Relaxed structures from a DFT study of trisilylamine adsorbed on TiN(111), with a full layer of O in the places of the next N, and H on one O in three

They can include metastable forms and reference structures, such as a clean host or a free molecule. Learned potentials proposed many of the starting structures, and made any amorphous part.

A slab (H13N37O24Si3Ti48), relaxed in r2SCAN+rVV10 with the first 48 atoms held:
125
Lattice="10.3475 0 0 -5.1737 8.9612 0 0 0 31" pbc="T T F"
O 1.725 0 5
O 6.898 0 5
O -0.862 1.494 5
O 4.311 1.494 5
O 1.725 2.987 5
O 6.898 2.987 5
O -0.862 4.481 5
O 4.311 4.481 5
O -3.449 5.974 5
O 1.725 5.974 5
O -0.862 7.468 5
O 4.311 7.468 5
Ti 3.449 0 5.95
Ti 8.623 0 5.95
Ti 0.862 1.494 5.95
Ti 6.036 1.494 5.95
Ti -1.725 2.987 5.95
Ti 3.449 2.987 5.95
Ti 0.862 4.481 5.95
Ti 6.036 4.481 5.95
Ti -1.725 5.974 5.95
Ti 3.449 5.974 5.95
Ti -4.311 7.468 5.95
Ti 0.862 7.468 5.95
N 0 0 7.17
N 5.174 0 7.17
N 2.587 1.494 7.17
N 7.761 1.494 7.17
N 0 2.987 7.17
N 5.174 2.987 7.17
N -2.587 4.481 7.17
N 2.587 4.481 7.17
N 0 5.974 7.17
N 5.174 5.974 7.17
N -2.587 7.468 7.17
N 2.587 7.468 7.17
Ti 1.725 0 8.389
Ti 6.898 0 8.389
Ti -0.862 1.494 8.389
Ti 4.311 1.494 8.389
Ti 1.725 2.987 8.389
Ti 6.898 2.987 8.389
Ti -0.862 4.481 8.389
Ti 4.311 4.481 8.389
Ti -3.449 5.974 8.389
Ti 1.725 5.974 8.389
Ti -0.862 7.468 8.389
Ti 4.311 7.468 8.389
N 0.861 1.498 9.616
N 6.034 1.497 9.615
N -1.72 2.988 9.616
N 3.453 2.988 9.616
N 0.86 4.477 9.614
N 6.034 4.477 9.614
N -1.726 5.978 9.616
N 3.448 5.978 9.616
N -4.307 7.469 9.616
N 0.866 7.468 9.616
N -1.727 8.958 9.614
N 3.447 8.957 9.614
Ti 0 0 10.839
Ti 5.173 -0.001 10.837
Ti 2.586 1.493 10.839
Ti 7.76 1.493 10.837
Ti -2.587 4.48 10.838
Ti 2.585 4.48 10.838
Ti -0.001 5.974 10.839
Ti 5.173 5.975 10.838
Ti 0.001 2.989 10.858
Ti 5.175 2.988 10.856
Ti -2.585 7.47 10.858
Ti 2.588 7.469 10.857
N -0.857 1.502 12.069
N 4.316 1.502 12.067
N 1.711 2.987 12.071
N 6.886 2.987 12.067
N -0.856 4.47 12.07
N 4.317 4.47 12.068
N -3.444 5.983 12.069
N 1.73 5.981 12.068
N -0.876 7.467 12.069
N 4.299 7.467 12.07
N -3.443 8.951 12.071
N 1.731 8.951 12.067
Ti 6.075 1.425 13.248
Ti 8.542 2.987 13.248
Ti 0.783 7.466 13.246
Ti 3.49 0.07 13.255
Ti 8.664 0.068 13.254
Ti 0.905 1.424 13.255
Ti 3.369 2.987 13.251
Ti 0.903 4.552 13.259
Ti 6.077 4.55 13.256
Ti -1.685 5.904 13.253
Ti 3.49 5.904 13.253
Ti 5.955 7.468 13.252
O 2.588 1.49 14.275
O 7.755 1.488 14.273
O 2.586 4.477 14.272
O 7.758 4.476 14.273
O -0.003 5.972 14.273
O 5.172 5.969 14.271
O 0.004 8.96 14.274
O 5.171 8.96 14.274
O -0.004 2.984 14.386
O 5.174 2.983 14.367
O -2.588 7.466 14.384
O 2.585 7.463 14.374
H -0.021 2.988 15.349
H 5.165 3.008 15.335
H -2.583 7.482 15.347
H 2.567 7.479 15.339
H 8.404 0.028 16.62
H 0.91 7.545 16.624
H -1.237 8.723 16.751
H 8.302 2.465 16.869
H 4.967 3.449 16.962
Si 7.865 1.155 17.413
Si 0.098 8.534 17.369
N 6.126 1.085 17.455
Si 5.278 2.473 18.048
H 3.994 2.049 18.654
H -0.127 7.989 18.737
H 8.418 1.041 18.79
H 6.105 3.201 19.042

A slab (H13N37O24Si3Ti48), relaxed in r2SCAN+rVV10 with the first 48 atoms held:
125
Lattice="10.3475 0 0 -5.1737 8.9612 0 0 0 31" pbc="T T F"
O 1.725 0 5
O 6.898 0 5
O -0.862 1.494 5
O 4.311 1.494 5
O 1.725 2.987 5
O 6.898 2.987 5
O -0.862 4.481 5
O 4.311 4.481 5
O -3.449 5.974 5
O 1.725 5.974 5
O -0.862 7.468 5
O 4.311 7.468 5
Ti 3.449 0 5.95
Ti 8.623 0 5.95
Ti 0.862 1.494 5.95
Ti 6.036 1.494 5.95
Ti -1.725 2.987 5.95
Ti 3.449 2.987 5.95
Ti 0.862 4.481 5.95
Ti 6.036 4.481 5.95
Ti -1.725 5.974 5.95
Ti 3.449 5.974 5.95
Ti -4.311 7.468 5.95
Ti 0.862 7.468 5.95
N 0 0 7.17
N 5.174 0 7.17
N 2.587 1.494 7.17
N 7.761 1.494 7.17
N 0 2.987 7.17
N 5.174 2.987 7.17
N -2.587 4.481 7.17
N 2.587 4.481 7.17
N 0 5.974 7.17
N 5.174 5.974 7.17
N -2.587 7.468 7.17
N 2.587 7.468 7.17
Ti 1.725 0 8.389
Ti 6.898 0 8.389
Ti -0.862 1.494 8.389
Ti 4.311 1.494 8.389
Ti 1.725 2.987 8.389
Ti 6.898 2.987 8.389
Ti -0.862 4.481 8.389
Ti 4.311 4.481 8.389
Ti -3.449 5.974 8.389
Ti 1.725 5.974 8.389
Ti -0.862 7.468 8.389
Ti 4.311 7.468 8.389
N 0.861 1.498 9.616
N 6.034 1.497 9.616
N -1.721 2.988 9.616
N 3.453 2.988 9.616
N 0.86 4.477 9.613
N 6.034 4.477 9.613
N -1.726 5.978 9.616
N 3.448 5.978 9.616
N -4.307 7.468 9.616
N 0.866 7.468 9.616
N -1.727 8.958 9.614
N 3.447 8.958 9.614
Ti 2.586 1.493 10.838
Ti 7.759 1.492 10.837
Ti -2.587 4.48 10.838
Ti 2.587 4.48 10.838
Ti -0.001 5.973 10.838
Ti 5.173 5.973 10.838
Ti -5.173 8.959 10.838
Ti -0.001 8.96 10.838
Ti 0.001 2.99 10.857
Ti 5.175 2.989 10.857
Ti -2.586 7.47 10.858
Ti 2.588 7.47 10.857
N -0.858 1.501 12.067
N 4.317 1.501 12.068
N 1.712 2.987 12.069
N 6.885 2.987 12.069
N -0.856 4.47 12.069
N 4.318 4.47 12.068
N -3.444 5.983 12.069
N 1.729 5.982 12.068
N -0.875 7.468 12.07
N 4.299 7.469 12.069
N -3.442 8.95 12.07
N 1.731 8.95 12.07
Ti 0.903 1.425 13.249
Ti 3.37 2.989 13.248
Ti 8.542 2.989 13.249
Ti 3.49 5.907 13.247
Ti 3.49 0.072 13.258
Ti 8.664 0.072 13.259
Ti 6.078 1.423 13.252
Ti 0.904 4.549 13.257
Ti 6.076 4.552 13.257
Ti -1.682 5.903 13.251
Ti 0.782 7.469 13.251
Ti 5.954 7.468 13.251
O 2.584 1.494 14.274
O 7.76 1.492 14.27
O 2.588 4.48 14.278
O 7.758 4.479 14.272
O 0.001 5.97 14.275
O 5.172 5.971 14.274
O -0.003 8.959 14.273
O 5.172 8.959 14.272
O -0.004 2.983 14.37
O 5.173 2.981 14.375
O -2.588 7.465 14.385
O 2.583 7.468 14.376
H -0.022 2.959 15.336
H 5.149 2.996 15.339
H 2.588 7.434 15.34
H -2.59 7.461 15.347
H 4.36 4.047 16.727
H 3.195 6.188 16.676
H 0.668 1.793 16.79
H -0.707 4.329 16.759
H 3.078 1.768 17.185
H 0.582 6.366 17.168
Si 3.342 4.898 17.385
N 1.824 4.067 17.45
Si 1.781 2.337 17.615
Si 0.344 4.968 17.595
H 3.853 5.209 18.748
H 1.514 1.93 19.02
H -0.153 4.972 18.996

A slab (H13N37O24Si3Ti48), relaxed in rev-vdW-DF2 with the first 48 atoms held:
125
Lattice="10.362 0 0 -5.181 8.9737 0 0 0 31.0434" pbc="T T F"
O 1.727 0 5.007
O 6.908 0 5.007
O -0.863 1.496 5.007
O 4.317 1.496 5.007
O 1.727 2.991 5.007
O 6.908 2.991 5.007
O -0.863 4.487 5.007
O 4.317 4.487 5.007
O -3.454 5.982 5.007
O 1.727 5.982 5.007
O -0.863 7.479 5.007
O 4.317 7.479 5.007
Ti 3.454 0 5.958
Ti 8.635 0 5.958
Ti 0.863 1.496 5.958
Ti 6.045 1.496 5.958
Ti -1.727 2.991 5.958
Ti 3.454 2.991 5.958
Ti 0.863 4.487 5.958
Ti 6.045 4.487 5.958
Ti -1.727 5.982 5.958
Ti 3.454 5.982 5.958
Ti -4.317 7.479 5.958
Ti 0.863 7.479 5.958
N 0 0 7.18
N 5.181 0 7.18
N 2.591 1.496 7.18
N 7.772 1.496 7.18
N 0 2.991 7.18
N 5.181 2.991 7.18
N -2.591 4.487 7.18
N 2.591 4.487 7.18
N 0 5.982 7.18
N 5.181 5.982 7.18
N -2.591 7.479 7.18
N 2.591 7.479 7.18
Ti 1.727 0 8.401
Ti 6.908 0 8.401
Ti -0.863 1.496 8.401
Ti 4.317 1.496 8.401
Ti 1.727 2.991 8.401
Ti 6.908 2.991 8.401
Ti -0.863 4.487 8.401
Ti 4.317 4.487 8.401
Ti -3.454 5.982 8.401
Ti 1.727 5.982 8.401
Ti -0.863 7.479 8.401
Ti 4.317 7.479 8.401
N 0.862 1.5 9.629
N 6.043 1.5 9.63
N -1.722 2.991 9.629
N 3.459 2.993 9.629
N 0.862 4.483 9.627
N 6.043 4.484 9.627
N -1.728 5.986 9.628
N 3.452 5.987 9.629
N -4.314 7.479 9.628
N 0.868 7.479 9.629
N -1.729 8.971 9.626
N 3.451 8.97 9.628
Ti 5.182 0.001 10.853
Ti 10.361 0 10.852
Ti 2.591 1.497 10.852
Ti 7.771 1.496 10.855
Ti 0.002 2.993 10.872
Ti 5.183 2.994 10.873
Ti -2.59 4.485 10.852
Ti 2.591 4.487 10.854
Ti 0 5.981 10.852
Ti 5.179 5.982 10.851
Ti -2.589 7.48 10.869
Ti 2.591 7.481 10.872
N -0.859 1.505 12.084
N 4.322 1.505 12.083
N 1.714 2.992 12.085
N 6.895 2.991 12.086
N -0.857 4.476 12.084
N 4.323 4.476 12.085
N -3.45 5.99 12.078
N 1.732 5.991 12.084
N -0.874 7.479 12.079
N 4.305 7.478 12.084
N -3.448 8.964 12.079
N 1.734 8.964 12.086
Ti 3.489 0.063 13.271
Ti 8.677 0.071 13.276
Ti 0.904 1.426 13.266
Ti 6.083 1.425 13.27
Ti 3.373 2.99 13.269
Ti 8.555 2.994 13.27
Ti 0.903 4.56 13.275
Ti 6.085 4.559 13.272
Ti -1.69 5.923 13.265
Ti 3.497 5.914 13.269
Ti 0.783 7.478 13.265
Ti 5.974 7.478 13.264
O 2.589 1.49 14.3
O 7.77 1.493 14.303
O -2.592 4.489 14.299
O 2.589 4.485 14.3
O -0.004 5.981 14.3
O 5.183 5.982 14.3
O -5.179 8.969 14.299
O -0.006 8.969 14.3
O 0 2.989 14.411
O 5.179 2.99 14.412
O -2.592 7.475 14.386
O 2.588 7.475 14.411
H 0.005 2.985 15.384
H 5.171 2.992 15.384
H -2.596 7.469 15.389
H 2.583 7.462 15.384
H 1.266 0.771 16.842
H 6.444 5.183 16.835
H 0.031 7.462 16.841
H -1.458 5.083 17.049
H 5.129 7.663 17.044
H 4.068 0.668 17.053
N -2.601 7.463 17.186
Si -2.716 5.724 17.522
Si -1.04 8.232 17.527
Si -4.05 8.43 17.524
H -2.852 5.5 18.996
H -0.781 8.226 19
H -4.179 8.653 18.998

A slab (H13N37O24Si3Ti48), relaxed in vdW-DF2 with the first 48 atoms held:
125
Lattice="10.6041 0 0 -5.3021 9.1834 0 0 0 31.7688" pbc="T T F"
O 1.768 0 5.124
O 7.069 0 5.124
O -0.883 1.531 5.124
O 4.418 1.531 5.124
O 1.768 3.061 5.124
O 7.069 3.061 5.124
O -0.883 4.592 5.124
O 4.418 4.592 5.124
O -3.535 6.122 5.124
O 1.768 6.122 5.124
O -0.883 7.653 5.124
O 4.418 7.653 5.124
Ti 3.534 0 6.098
Ti 8.837 0 6.098
Ti 0.883 1.531 6.098
Ti 6.186 1.531 6.098
Ti -1.768 3.061 6.098
Ti 3.534 3.061 6.098
Ti 0.883 4.592 6.098
Ti 6.186 4.592 6.098
Ti -1.768 6.122 6.098
Ti 3.534 6.122 6.098
Ti -4.418 7.653 6.098
Ti 0.883 7.653 6.098
N 0 0 7.348
N 5.302 0 7.348
N 2.651 1.531 7.348
N 7.953 1.531 7.348
N 0 3.061 7.348
N 5.302 3.061 7.348
N -2.651 4.592 7.348
N 2.651 4.592 7.348
N 0 6.122 7.348
N 5.302 6.122 7.348
N -2.651 7.653 7.348
N 2.651 7.653 7.348
Ti 1.768 0 8.597
Ti 7.069 0 8.597
Ti -0.883 1.531 8.597
Ti 4.418 1.531 8.597
Ti 1.768 3.061 8.597
Ti 7.069 3.061 8.597
Ti -0.883 4.592 8.597
Ti 4.418 4.592 8.597
Ti -3.535 6.122 8.597
Ti 1.768 6.122 8.597
Ti -0.883 7.653 8.597
Ti 4.418 7.653 8.597
N -1.769 9.18 9.85
N 0.882 1.535 9.852
N 6.184 1.536 9.853
N -1.762 3.061 9.853
N 3.54 3.062 9.853
N 0.881 4.587 9.851
N 6.183 4.588 9.851
N -1.769 6.126 9.851
N 3.532 6.127 9.853
N -4.414 7.654 9.851
N 0.889 7.654 9.852
N 3.532 9.179 9.851
Ti 5.303 0 11.098
Ti 2.651 1.531 11.097
Ti 7.952 1.53 11.1
Ti 0.002 3.063 11.132
Ti 5.304 3.065 11.132
Ti -2.651 4.589 11.097
Ti 2.651 4.591 11.099
Ti 0 6.121 11.096
Ti 5.3 6.122 11.096
Ti -2.649 7.656 11.129
Ti 2.652 7.656 11.132
Ti 5.301 9.182 11.097
N -0.88 1.538 12.367
N 4.423 1.538 12.365
N 1.757 3.062 12.367
N 7.059 3.061 12.368
N -0.878 4.582 12.366
N 4.423 4.582 12.367
N -3.532 6.128 12.359
N 1.772 6.129 12.366
N -0.893 7.653 12.361
N 4.407 7.653 12.366
N -3.53 9.175 12.362
N 1.773 9.175 12.368
Ti 3.577 0.076 13.584
Ti 8.886 0.082 13.59
Ti 6.232 1.449 13.583
Ti 0.931 1.45 13.579
Ti 3.441 3.06 13.582
Ti 8.743 3.064 13.582
Ti 0.93 4.676 13.589
Ti 6.233 4.675 13.585
Ti -1.722 6.05 13.573
Ti 3.585 6.043 13.582
Ti 0.791 7.654 13.578
Ti 6.101 7.653 13.575
O 2.651 1.525 14.608
O 7.952 1.528 14.612
O -2.652 4.594 14.608
O 2.649 4.59 14.609
O -0.004 6.12 14.607
O 5.304 6.122 14.608
O -0.005 9.18 14.61
O 5.303 9.179 14.609
O 0 3.059 14.726
O 5.3 3.061 14.726
O -2.652 7.649 14.702
O 2.649 7.649 14.726
H 0.004 3.057 15.696
H 5.293 3.062 15.696
H -2.654 7.633 15.689
H 2.644 7.637 15.696
H 1.367 0.705 17.233
H 6.605 5.344 17.208
H -0.033 7.565 17.218
H 4.19 0.555 17.516
H -1.574 5.188 17.487
H 5.322 7.865 17.495
N -2.656 7.596 17.666
Si -2.819 5.842 17.942
Si -1.057 8.329 17.958
Si -4.093 8.611 17.957
H -3.004 5.562 19.389
H -0.727 8.294 19.406
H -4.24 8.898 19.407
